Relaxed structures: amorphous La0.5Y0.5O1.29N0.14 on 4H-SiC

The learned potential PET-MAD made the insulator by melting and quenching. DFT then relaxed each cell, the stacks only partly.

A periodic stack with two interfaces, and hydrogen caps where the channel is cut (C120H24La18N6O57Si120Y18), relaxed in r2SCAN:
363
Lattice="9.2284 5.328 0 -9.2284 5.328 0 0 0 46.1538" pbc="T T T"
Si 9.196 5.333 0.048
Si 1.355 2.771 0.111
Si 0.006 5.088 0.126
Si -1.344 2.791 0.208
C -3 1.829 0.535
C 3.006 1.822 0.54
C -4.603 4.49 0.516
C -0.013 7.027 0.473
C 3.107 7.115 0.486
C 4.63 4.441 0.579
C 7.677 4.439 0.638
C -3.092 7.112 0.59
C 1.519 9.738 0.568
C 0.011 1.718 0.788
C -1.568 4.474 0.813
C 1.606 4.474 0.764
Si 3.08 7.111 2.444
Si -3.057 1.789 2.491
Si 3.058 1.789 2.483
Si 4.62 4.436 2.484
Si 7.683 4.436 2.511
Si -4.612 4.451 2.456
Si -3.082 7.104 2.481
Si 0 7.08 2.462
Si 1.538 9.754 2.478
Si 0.004 1.759 2.605
Si 1.557 4.449 2.586
Si -1.552 4.451 2.614
C -1.538 0.888 3.142
C 1.538 0.888 3.142
C -6.152 3.552 3.142
C -3.076 3.552 3.142
C 0 3.552 3.142
C 3.076 3.552 3.142
C 6.152 3.552 3.142
C -4.614 6.216 3.142
C -1.538 6.216 3.142
C 1.538 6.216 3.142
C 4.614 6.216 3.142
C 0 8.88 3.142
Si -1.538 0.888 5.036
Si 1.538 0.888 5.036
Si -6.152 3.552 5.036
Si -3.076 3.552 5.036
Si 0 3.552 5.036
Si 3.076 3.552 5.036
Si 6.152 3.552 5.036
Si -4.614 6.216 5.036
Si -1.538 6.216 5.036
Si 1.538 6.216 5.036
Si 4.614 6.216 5.036
Si 0 8.88 5.036
C -3.076 1.776 5.666
C 0 1.776 5.666
C 3.076 1.776 5.666
C -7.69 4.44 5.666
C -4.614 4.44 5.666
C -1.538 4.44 5.666
C 1.538 4.44 5.666
C 4.614 4.44 5.666
C 7.69 4.44 5.666
C -3.076 7.104 5.666
C 0 7.104 5.666
C 3.076 7.104 5.666
Si -3.076 1.776 7.554
Si 0 1.776 7.554
Si 3.076 1.776 7.554
Si -7.69 4.44 7.554
Si -4.614 4.44 7.554
Si -1.538 4.44 7.554
Si 1.538 4.44 7.554
Si 4.614 4.44 7.554
Si 7.69 4.44 7.554
Si -3.076 7.104 7.554
Si 0 7.104 7.554
Si 3.076 7.104 7.554
C 0 0 8.178
C -4.614 2.664 8.178
C -1.538 2.664 8.178
C 1.538 2.664 8.178
C 4.614 2.664 8.178
C -6.152 5.328 8.178
C -3.076 5.328 8.178
C 0 5.328 8.178
C 3.076 5.328 8.178
C 6.152 5.328 8.178
C -1.538 7.992 8.178
C 1.538 7.992 8.178
Si 0 0 10.071
Si -4.614 2.664 10.071
Si -1.538 2.664 10.071
Si 1.538 2.664 10.071
Si 4.614 2.664 10.071
Si -6.152 5.328 10.071
Si -3.076 5.328 10.071
Si 0 5.328 10.071
Si 3.076 5.328 10.071
Si 6.152 5.328 10.071
Si -1.538 7.992 10.071
Si 1.538 7.992 10.071
C -3.076 1.776 10.702
C 0 1.776 10.702
C 3.076 1.776 10.702
C -7.69 4.44 10.702
C -4.614 4.44 10.702
C -1.538 4.44 10.702
C 1.538 4.44 10.702
C 4.614 4.44 10.702
C 7.69 4.44 10.702
C -3.076 7.104 10.702
C 0 7.104 10.702
C 3.076 7.104 10.702
H -3.076 1.776 11.772
H 0 1.776 11.772
H 3.076 1.776 11.772
H -7.69 4.44 11.772
H -4.614 4.44 11.772
H -1.538 4.44 11.772
H 1.538 4.44 11.772
H 4.614 4.44 11.772
H 7.69 4.44 11.772
H -3.076 7.104 11.772
H 0 7.104 11.772
H 3.076 7.104 11.772
H -3.076 1.776 15.632
H 0 1.776 15.632
H 3.076 1.776 15.632
H -7.69 4.44 15.632
H -4.614 4.44 15.632
H -1.538 4.44 15.632
H 1.538 4.44 15.632
H 4.614 4.44 15.632
H 7.69 4.44 15.632
H -3.076 7.104 15.632
H 0 7.104 15.632
H 3.076 7.104 15.632
C -3.076 1.776 16.702
C 0 1.776 16.702
C 3.076 1.776 16.702
C -7.69 4.44 16.702
C -4.614 4.44 16.702
C -1.538 4.44 16.702
C 1.538 4.44 16.702
C 4.614 4.44 16.702
C 7.69 4.44 16.702
C -3.076 7.104 16.702
C 0 7.104 16.702
C 3.076 7.104 16.702
Si 0 0 17.333
Si -4.614 2.664 17.333
Si -1.538 2.664 17.333
Si 1.538 2.664 17.333
Si 4.614 2.664 17.333
Si -6.152 5.328 17.333
Si -3.076 5.328 17.333
Si 0 5.328 17.333
Si 3.076 5.328 17.333
Si 6.152 5.328 17.333
Si -1.538 7.992 17.333
Si 1.538 7.992 17.333
C 0 0 19.227
C -4.614 2.664 19.227
C -1.538 2.664 19.227
C 1.538 2.664 19.227
C 4.614 2.664 19.227
C -6.152 5.328 19.227
C -3.076 5.328 19.227
C 0 5.328 19.227
C 3.076 5.328 19.227
C 6.152 5.328 19.227
C -1.538 7.992 19.227
C 1.538 7.992 19.227
Si -3.076 1.776 19.85
Si 0 1.776 19.85
Si 3.076 1.776 19.85
Si -7.69 4.44 19.85
Si -4.614 4.44 19.85
Si -1.538 4.44 19.85
Si 1.538 4.44 19.85
Si 4.614 4.44 19.85
Si 7.69 4.44 19.85
Si -3.076 7.104 19.85
Si 0 7.104 19.85
Si 3.076 7.104 19.85
C -3.076 1.776 21.738
C 0 1.776 21.738
C 3.076 1.776 21.738
C -7.69 4.44 21.738
C -4.614 4.44 21.738
C -1.538 4.44 21.738
C 1.538 4.44 21.738
C 4.614 4.44 21.738
C 7.69 4.44 21.738
C -3.076 7.104 21.738
C 0 7.104 21.738
C 3.076 7.104 21.738
Si -1.538 0.888 22.368
Si 1.538 0.888 22.368
Si -6.152 3.552 22.368
Si -3.076 3.552 22.368
Si 0 3.552 22.368
Si 3.076 3.552 22.368
Si 6.152 3.552 22.368
Si -4.614 6.216 22.368
Si -1.538 6.216 22.368
Si 1.538 6.216 22.368
Si 4.614 6.216 22.368
Si 0 8.88 22.368
C -1.538 0.888 24.262
C 1.538 0.888 24.262
C -6.152 3.552 24.262
C -3.076 3.552 24.262
C 0 3.552 24.262
C 3.076 3.552 24.262
C 6.152 3.552 24.262
C -4.614 6.216 24.262
C -1.538 6.216 24.262
C 1.538 6.216 24.262
C 4.614 6.216 24.262
C 0 8.88 24.262
Si 4.612 4.425 24.841
Si -1.524 9.763 24.833
Si -3.081 1.794 24.862
Si 0.009 1.782 24.917
Si -4.62 4.435 24.918
Si -1.526 4.443 24.905
Si 1.545 4.437 24.923
Si -6.16 7.089 24.904
Si -3.079 7.096 24.871
Si -0.013 7.096 24.925
Si 3.071 7.111 24.922
Si 1.529 9.769 24.921
C 7.701 4.445 26.724
C -3.095 7.101 26.719
C -3.095 1.804 26.821
C -0.006 1.789 26.808
C -4.612 4.428 26.804
C -1.517 4.446 26.777
C 1.59 4.421 26.831
C 4.633 4.4 26.768
C -6.181 7.059 26.787
C -0.049 7.093 26.837
C 3.07 7.107 26.82
C 1.487 9.754 26.809
Si 6.167 5.34 26.956
Si -1.526 2.699 27.44
Si -6.186 5.266 27.438
Si 3.139 5.339 27.441
Si -3.059 5.352 27.389
Si -4.635 7.894 27.381
Si -1.623 8.015 27.396
Si -0.04 0.024 27.486
Si 1.546 2.626 27.475
Si 0.039 5.293 27.462
Si 1.497 7.978 27.452
Si 4.572 8.011 27.527
O -6.253 5.145 29.048
O 3.481 5.267 29.043
O -2.974 5.488 28.984
O -4.691 7.861 29.006
O -1.859 8.27 29
O 1.558 2.55 29.147
O -1.612 2.771 29.057
O 0.233 5.217 29.09
O 8.914 5.446 29.074
O 1.447 7.891 29.06
O -4.636 2.709 29.173
La 5.608 4.289 30.078
Y -3.12 3.957 30.413
Y -0.196 1.758 30.509
Y 1.986 4.442 30.455
La -0.503 7.004 30.461
Y -5.885 6.537 30.597
Y 2.715 8.345 30.775
O 3.938 3.342 31.472
O -5.023 4.692 31.541
O 1.874 6.281 31.492
O -1.863 5.509 31.636
O -2.083 2.372 31.745
O 0.699 8.635 31.654
O 1.451 0.854 31.777
O 0.715 3.485 31.983
O 6.662 4.436 32.198
Y -1.149 4.076 32.998
O 3.698 7.757 33.143
La -0.104 9.802 33.246
Y 5.224 3.249 33.407
La 5.839 6.779 33.601
Y -5.116 4.57 33.841
La 2.006 6.268 33.84
La 1.683 2.116 33.876
O -5.118 6.831 34.087
O -3.049 3.752 34.164
O 4.01 4.867 34.267
O -0.745 1.759 34.443
O -7.42 5.136 34.596
O 0.368 7.983 34.623
O -0.251 4.83 34.869
O -2.989 8.817 35.441
O 2.067 3.096 36.005
Y -1.667 3.215 35.969
O -5.305 3.737 36.106
O 6.009 6.919 36.054
Y 4.178 3.65 36.304
O 2.066 6.779 36.349
Y 1.682 9.079 36.28
La -0.514 6.578 36.404
La 7.173 5.067 36.977
O -2.339 5.055 37.133
Y 4.021 6.982 37.188
Y -4.552 5.35 37.384
O -0.291 8.743 37.404
La 1.489 1.981 37.797
O -5.137 7.374 37.803
O -0.889 2.553 38.022
N 4.883 4.941 38.045
O -6.851 5.069 38.033
O -0.077 6.098 38.983
O 7.645 5.194 39.248
La -1.733 4.395 39.388
O -4.102 4.733 39.403
N 3.362 7.286 39.417
Y 4.14 3.019 39.787
N 1.956 3.198 39.793
Y 1.896 5.523 39.832
La -0.591 8.419 39.808
Y -6.169 4.061 39.976
La 5.592 6.237 40.119
Y -0.255 1.194 40.527
O 0.895 9.841 40.806
O -1.868 2.689 41.026
O 4.303 4.795 41.301
O -1.702 7.378 41.626
O -5.053 7.352 41.735
O 7.392 5.455 41.914
O 1.399 5.556 41.944
O -5.956 3.916 42.139
O 0.701 1.645 42.426
La 2.332 3.294 42.705
La 6.104 3.656 42.894
Y -7.939 4.71 43.117
La -4.418 5.479 43.087
La 3.221 6.989 43.062
La -1.636 1.828 43.433
La -0.523 6.348 43.369
N 1.407 7.948 44.206
O -4.389 2.738 44.388
N -2.507 5.293 44.4
O -4.679 7.902 44.429
O 2.903 5.08 44.49
O 6.156 5.44 44.476
O -6.32 5.465 44.458
O -1.604 8.134 44.484
O -0.135 0.238 44.593
N 0.027 3.541 45.067
Si 1.513 7.965 45.936
Si -4.547 2.717 46.027
Si 4.593 2.655 46.071
Si -2.959 5.345 46.054
Si 3.081 5.292 46.115
Si 6.163 5.348 46.114
Si -6.205 5.362 46.104
Si -1.572 8.011 46.116

A periodic stack with two interfaces, and hydrogen caps where the channel is cut (C120H24La18N6O57Si120Y18), relaxed in r2SCAN:
363
Lattice="9.2284 5.328 0 -9.2284 5.328 0 0 0 47.9284" pbc="T T T"
Si 1.545 2.614 0.023
Si -1.479 2.702 0.007
Si -2.985 5.343 0.008
Si 0.014 5.338 0.01
Si 9.176 5.334 0.002
Si -4.622 7.924 0.038
Si -1.542 8.02 0.028
Si -6.204 5.316 0.062
C 3.092 7.116 0.527
C -3.05 1.773 0.558
C 1.552 4.428 0.581
C 4.599 4.411 0.586
C -4.588 4.458 0.562
C -3.059 7.1 0.649
C 0.001 7.109 0.618
C 1.498 9.757 0.63
C 0.002 1.771 0.656
C -1.504 4.446 0.664
C 7.673 4.443 0.659
C -6.159 7.08 0.676
Si -3.07 1.774 2.489
Si -0.001 1.774 2.524
Si -4.606 4.442 2.495
Si -1.531 4.442 2.531
Si 1.543 4.438 2.496
Si 4.609 4.434 2.498
Si 7.687 4.441 2.526
Si -6.156 7.1 2.538
Si -3.072 7.102 2.525
Si 0.002 7.106 2.509
Si 3.08 7.106 2.472
Si 1.526 9.764 2.514
C -1.538 0.888 3.142
C 1.538 0.888 3.142
C -6.152 3.552 3.142
C -3.076 3.552 3.142
C 0 3.552 3.142
C 3.076 3.552 3.142
C 6.152 3.552 3.142
C -4.614 6.216 3.142
C -1.538 6.216 3.142
C 1.538 6.216 3.142
C 4.614 6.216 3.142
C 0 8.88 3.142
Si -1.538 0.888 5.036
Si 1.538 0.888 5.036
Si -6.152 3.552 5.036
Si -3.076 3.552 5.036
Si 0 3.552 5.036
Si 3.076 3.552 5.036
Si 6.152 3.552 5.036
Si -4.614 6.216 5.036
Si -1.538 6.216 5.036
Si 1.538 6.216 5.036
Si 4.614 6.216 5.036
Si 0 8.88 5.036
C -3.076 1.776 5.666
C 0 1.776 5.666
C 3.076 1.776 5.666
C -7.69 4.44 5.666
C -4.614 4.44 5.666
C -1.538 4.44 5.666
C 1.538 4.44 5.666
C 4.614 4.44 5.666
C 7.69 4.44 5.666
C -3.076 7.104 5.666
C 0 7.104 5.666
C 3.076 7.104 5.666
Si -3.076 1.776 7.554
Si 0 1.776 7.554
Si 3.076 1.776 7.554
Si -7.69 4.44 7.554
Si -4.614 4.44 7.554
Si -1.538 4.44 7.554
Si 1.538 4.44 7.554
Si 4.614 4.44 7.554
Si 7.69 4.44 7.554
Si -3.076 7.104 7.554
Si 0 7.104 7.554
Si 3.076 7.104 7.554
C 0 0 8.178
C -4.614 2.664 8.178
C -1.538 2.664 8.178
C 1.538 2.664 8.178
C 4.614 2.664 8.178
C -6.152 5.328 8.178
C -3.076 5.328 8.178
C 0 5.328 8.178
C 3.076 5.328 8.178
C 6.152 5.328 8.178
C -1.538 7.992 8.178
C 1.538 7.992 8.178
Si 0 0 10.071
Si -4.614 2.664 10.071
Si -1.538 2.664 10.071
Si 1.538 2.664 10.071
Si 4.614 2.664 10.071
Si -6.152 5.328 10.071
Si -3.076 5.328 10.071
Si 0 5.328 10.071
Si 3.076 5.328 10.071
Si 6.152 5.328 10.071
Si -1.538 7.992 10.071
Si 1.538 7.992 10.071
C -3.076 1.776 10.702
C 0 1.776 10.702
C 3.076 1.776 10.702
C -7.69 4.44 10.702
C -4.614 4.44 10.702
C -1.538 4.44 10.702
C 1.538 4.44 10.702
C 4.614 4.44 10.702
C 7.69 4.44 10.702
C -3.076 7.104 10.702
C 0 7.104 10.702
C 3.076 7.104 10.702
H -3.076 1.776 11.772
H 0 1.776 11.772
H 3.076 1.776 11.772
H -7.69 4.44 11.772
H -4.614 4.44 11.772
H -1.538 4.44 11.772
H 1.538 4.44 11.772
H 4.614 4.44 11.772
H 7.69 4.44 11.772
H -3.076 7.104 11.772
H 0 7.104 11.772
H 3.076 7.104 11.772
H -3.076 1.776 15.632
H 0 1.776 15.632
H 3.076 1.776 15.632
H -7.69 4.44 15.632
H -4.614 4.44 15.632
H -1.538 4.44 15.632
H 1.538 4.44 15.632
H 4.614 4.44 15.632
H 7.69 4.44 15.632
H -3.076 7.104 15.632
H 0 7.104 15.632
H 3.076 7.104 15.632
C -3.076 1.776 16.702
C 0 1.776 16.702
C 3.076 1.776 16.702
C -7.69 4.44 16.702
C -4.614 4.44 16.702
C -1.538 4.44 16.702
C 1.538 4.44 16.702
C 4.614 4.44 16.702
C 7.69 4.44 16.702
C -3.076 7.104 16.702
C 0 7.104 16.702
C 3.076 7.104 16.702
Si 0 0 17.333
Si -4.614 2.664 17.333
Si -1.538 2.664 17.333
Si 1.538 2.664 17.333
Si 4.614 2.664 17.333
Si -6.152 5.328 17.333
Si -3.076 5.328 17.333
Si 0 5.328 17.333
Si 3.076 5.328 17.333
Si 6.152 5.328 17.333
Si -1.538 7.992 17.333
Si 1.538 7.992 17.333
C 0 0 19.227
C -4.614 2.664 19.227
C -1.538 2.664 19.227
C 1.538 2.664 19.227
C 4.614 2.664 19.227
C -6.152 5.328 19.227
C -3.076 5.328 19.227
C 0 5.328 19.227
C 3.076 5.328 19.227
C 6.152 5.328 19.227
C -1.538 7.992 19.227
C 1.538 7.992 19.227
Si -3.076 1.776 19.85
Si 0 1.776 19.85
Si 3.076 1.776 19.85
Si -7.69 4.44 19.85
Si -4.614 4.44 19.85
Si -1.538 4.44 19.85
Si 1.538 4.44 19.85
Si 4.614 4.44 19.85
Si 7.69 4.44 19.85
Si -3.076 7.104 19.85
Si 0 7.104 19.85
Si 3.076 7.104 19.85
C -3.076 1.776 21.738
C 0 1.776 21.738
C 3.076 1.776 21.738
C -7.69 4.44 21.738
C -4.614 4.44 21.738
C -1.538 4.44 21.738
C 1.538 4.44 21.738
C 4.614 4.44 21.738
C 7.69 4.44 21.738
C -3.076 7.104 21.738
C 0 7.104 21.738
C 3.076 7.104 21.738
Si -1.538 0.888 22.369
Si 1.538 0.888 22.369
Si -6.152 3.552 22.369
Si -3.076 3.552 22.369
Si 0 3.552 22.369
Si 3.076 3.552 22.369
Si 6.152 3.552 22.369
Si -4.614 6.216 22.369
Si -1.538 6.216 22.369
Si 1.538 6.216 22.369
Si 4.614 6.216 22.369
Si 0 8.88 22.369
C -1.538 0.888 24.262
C 1.538 0.888 24.262
C -6.152 3.552 24.262
C -3.076 3.552 24.262
C 0 3.552 24.262
C 3.076 3.552 24.262
C 6.152 3.552 24.262
C -4.614 6.216 24.262
C -1.538 6.216 24.262
C 1.538 6.216 24.262
C 4.614 6.216 24.262
C 0 8.88 24.262
Si 3.083 1.786 24.848
Si -4.598 4.43 24.849
Si 1.52 9.762 24.83
Si -3.069 1.777 24.92
Si -0.013 1.787 24.928
Si -1.545 4.444 24.946
Si 1.533 4.435 24.922
Si 4.62 4.443 24.911
Si 7.693 4.447 24.902
Si -3.068 7.105 24.918
Si -0.004 7.1 24.902
Si 3.069 7.085 24.898
C 1.512 9.767 26.729
C -3.07 1.79 26.806
C -0.005 1.793 26.82
C -4.61 4.411 26.774
C 1.545 4.41 26.823
C 4.619 4.446 26.81
C -1.572 4.455 26.844
C 7.712 4.461 26.774
C -6.122 7.099 26.794
C -3.075 7.112 26.802
C -0.009 7.114 26.766
C 3.046 7.074 26.773
Si -6.161 5.293 26.921
Si 0.01 0.024 27.447
Si 1.541 2.622 27.45
Si -0.011 5.338 27.44
Si 6.18 5.342 27.399
Si 4.577 7.937 27.39
Si -4.563 8.014 27.449
Si -1.532 8.026 27.426
Si 1.516 7.991 27.387
Si 3.068 5.309 27.464
Si -3.116 5.358 27.544
Si -1.541 2.697 27.579
O 6.234 5.319 29.034
O 4.455 7.932 28.998
O -1.587 8.08 29.037
O 1.516 8.18 28.983
O 1.752 2.45 29.08
O 4.572 2.695 29.104
O 3.102 5.272 29.129
O -9.097 5.365 29.06
N 0.026 5.379 29.127
N -3.406 5.385 29.247
N -1.56 2.677 29.305
La -5.695 6.041 30.018
Y -1.367 0.799 30.339
Y -1.459 6.424 30.279
Y -3.397 3.437 30.44
La 0.971 4.05 30.528
Y 4.867 4.441 30.474
La 2.606 7.208 30.576
O -5.585 4.006 31.175
O 5.355 6.624 31.487
O 0.273 6.281 31.725
O 3.177 4.566 31.973
O 6.479 3.812 32.073
O -2.495 5.002 32.189
O -5.595 6.593 32.395
N -0.627 1.556 32.543
La -3.262 6.979 33.197
O 2.517 7.369 33.213
La 1.593 2.02 33.431
La -5.849 4.16 33.452
Y 8.048 4.685 33.489
La 4.431 5.936 33.511
La -1.696 3.269 33.727
Y 0.59 6.501 33.78
O -8.113 5.069 34.081
O 0.578 4.237 34.164
O -1.117 7.873 34.166
O -3.943 2.992 34.303
O 6.485 4.93 35.002
O -3.31 6.125 35.335
O 1.931 2.023 35.836
O -5.986 4.059 35.944
N 3.532 5.914 36.073
O -2.049 2.546 36.317
Y -3.723 4.141 36.286
La 1.805 4.348 36.255
Y -7.754 5.27 36.255
La -2.034 8.174 36.446
O 0.479 6.352 36.499
Y 5.62 6.061 36.748
O -0.175 9.405 36.953
Y 2.644 7.673 37.287
O -4.456 2.669 37.985
O 5.823 4.307 38.003
O -2.354 4.754 38.219
Y -1.115 2.794 38.281
O 0.767 3.946 38.471
O -7.016 4.793 38.453
Y -0.22 6.022 38.483
O -1.519 7.726 38.834
O -0.028 1.048 39.023
La 2.26 1.65 39.136
O 1.342 7.363 39.109
Y 0.158 9.351 39.127
La -3.895 4.127 39.763
La -3.183 8.812 40.106
O -2.022 2.81 40.343
O -4.705 6.301 40.283
O -1.244 9.921 40.892
Y -0.674 1.36 41.325
N 1.556 1.957 41.281
O 4.071 3.705 41.47
La 1.866 4.234 41.816
Y -5.521 6.879 42.24
O 0.481 5.357 43.463
O -5.976 5.124 43.575
O -0.702 1.823 43.671
O -3.686 7.111 43.713
O 2.457 3.094 43.779
O 4.898 6.24 43.896
La 4.598 3.974 44.678
La -7.963 5.87 44.744
La -1.221 6.686 44.788
La 3.058 7.287 44.833
Y 0.437 3.678 44.938
Y -2.52 1.528 45.051
Y -4.572 5.731 45.21
O -4.437 2.737 46.169
O 3.103 5.32 46.172
O 1.459 8.024 46.215
O 1.535 2.471 46.319
O -1.355 2.841 46.294
O 6.098 5.209 46.268
O -2.776 5.394 46.279
O 0.007 5.356 46.287
O 9.031 5.393 46.303
O -4.66 7.703 46.336
O -1.568 8.081 46.326
O -6.329 5.303 46.354
Si 3.08 5.314 47.843
Si -4.564 2.686 47.851
Si 6.148 5.282 47.915
Si 1.505 8.007 47.866
